Relaxed structures: I4/m Ti5Se4(110) on Fm-3m Cu(100)

2 cells of Ti5Se4(110) on 8 of Cu(100), with [001] along [001]; the film is strained by +4.5% and +2.4% in the plane and −1.9% along its normal. The learned potential PET-MAD placed the film on the substrate, for up to three pairs of terminations. DFT then relaxed up to 6 Å on each side of the interface, with the rest of the substrate held and the rest of the film rigid, and the same atoms of each slab alone.

The interface (56 Cu, 16 Se and 20 Ti atoms), relaxed in r2SCAN+rVV10:
92
Lattice="2.5239 2.5239 0 -10.0957 10.0957 0 0 0 38.4" pbc="T T F"
Cu 0 2.523 7.364
Cu 2.524 2.523 7.364
Cu -2.524 5.047 7.364
Cu 0 5.047 7.364
Cu -5.048 7.571 7.364
Cu -2.524 7.571 7.364
Cu -7.572 10.095 7.364
Cu -5.048 10.095 7.364
Cu 1.261 1.261 9.082
Cu -1.263 3.784 9.082
Cu 1.261 3.784 9.082
Cu -3.787 6.308 9.082
Cu -1.263 6.308 9.082
Cu -6.311 8.832 9.082
Cu -3.787 8.832 9.082
Cu -6.311 11.356 9.082
Cu 0.001 0.001 10.86
Cu -2.523 2.525 10.86
Cu 0.001 2.525 10.86
Cu -5.047 5.049 10.86
Cu -2.523 5.049 10.86
Cu -7.571 7.573 10.86
Cu -5.047 7.573 10.86
Cu -7.571 10.097 10.86
Cu -1.262 1.262 12.614
Cu 1.262 1.262 12.614
Cu -3.786 3.786 12.614
Cu -1.262 3.786 12.614
Cu -6.31 6.31 12.614
Cu -3.786 6.31 12.614
Cu -8.834 8.834 12.614
Cu -6.31 8.834 12.614
Cu -2.529 2.539 14.38
Cu 0.002 2.515 14.38
Cu -5.043 5.043 14.379
Cu -2.533 5.051 14.375
Cu -5.039 7.571 14.38
Cu -10.091 10.091 14.379
Cu -7.575 10.104 14.375
Cu -5.064 10.101 14.38
Cu -1.271 3.814 16.129
Cu 1.261 3.775 16.115
Cu -6.298 6.311 16.114
Cu -6.338 8.843 16.13
Cu -3.769 6.29 16.172
Cu -1.284 6.321 16.189
Cu -8.845 8.856 16.19
Cu -8.814 11.341 16.172
Cu -0.002 2.509 17.836
Cu -5.032 7.573 17.834
Cu -2.479 2.492 17.866
Cu -2.55 5.063 17.936
Cu -5.015 10.05 17.867
Cu -7.586 10.122 17.936
Cu 2.465 2.583 17.978
Cu -5.106 5.107 17.978
Ti 0.299 3.545 20.148
Se -2.434 3.682 20.075
Ti -6.06 7.283 20.149
Se -6.198 10.015 20.076
Se 0.312 0.93 20.816
Se -3.445 7.27 20.815
Ti -1.751 5.544 21.77
Ti -8.059 9.332 21.771
Ti -1.316 2.572 22.207
Ti -5.087 8.897 22.207
Ti 1.607 2.173 22.685
Ti -4.688 5.974 22.684
Se -2.95 4.218 23.634
Se -6.733 10.531 23.634
Ti -0.364 4.149 24.278
Ti -6.663 7.945 24.278
Se -0.258 1.519 24.421
Se -4.033 7.839 24.42
Se -1.084 4.873 26.678
Se -7.394 8.659 26.678
Ti -0.98 2.254 26.788
Ti -4.766 8.564 26.788
Se 1.63 2.167 27.486
Se -4.68 5.953 27.486
Ti -2.937 4.207 28.421
Ti -6.723 10.517 28.421
Ti -0.025 3.819 28.838
Ti -6.335 7.605 28.838
Ti 0.363 0.913 29.377
Ti -3.423 7.223 29.377
Se -1.682 5.475 30.318
Se -7.991 9.261 30.318
Ti -1.601 2.874 30.725
Ti -5.386 9.183 30.725
Se 0.994 2.801 31.09
Se -5.315 6.587 31.09

The strained slab of I4/m Ti5Se4(110) alone (16 Se and 20 Ti atoms), relaxed in r2SCAN+rVV10:
36
Lattice="2.5239 2.5239 0 -10.0957 10.0957 0 0 0 25.6" pbc="T T F"
Se -2.319 3.592 7.249
Se -6.105 9.902 7.249
Ti 0.271 3.527 7.621
Ti -6.039 7.312 7.621
Se 0.341 0.933 8.03
Se -3.445 7.243 8.03
Ti -1.716 5.514 8.954
Ti -8.026 9.3 8.954
Ti -1.29 2.564 9.496
Ti -5.076 8.874 9.496
Ti 1.648 2.15 9.926
Ti -4.662 5.936 9.926
Se -2.933 4.206 10.843
Se -6.718 10.516 10.843
Ti -0.34 4.138 11.518
Ti -6.65 7.924 11.518
Se -0.222 1.496 11.672
Se -4.008 7.806 11.672
Se -1.084 4.877 13.919
Se -7.394 8.663 13.919
Ti -0.98 2.259 14.028
Ti -4.766 8.569 14.028
Se 1.63 2.172 14.726
Se -4.679 5.957 14.726
Ti -2.936 4.212 15.661
Ti -6.722 10.521 15.661
Ti -0.025 3.823 16.078
Ti -6.335 7.609 16.078
Ti 0.363 0.917 16.618
Ti -3.423 7.227 16.618
Se -1.681 5.479 17.559
Se -7.991 9.265 17.559
Ti -1.6 2.878 17.965
Ti -5.386 9.188 17.965
Se 0.995 2.805 18.331
Se -5.315 6.591 18.331
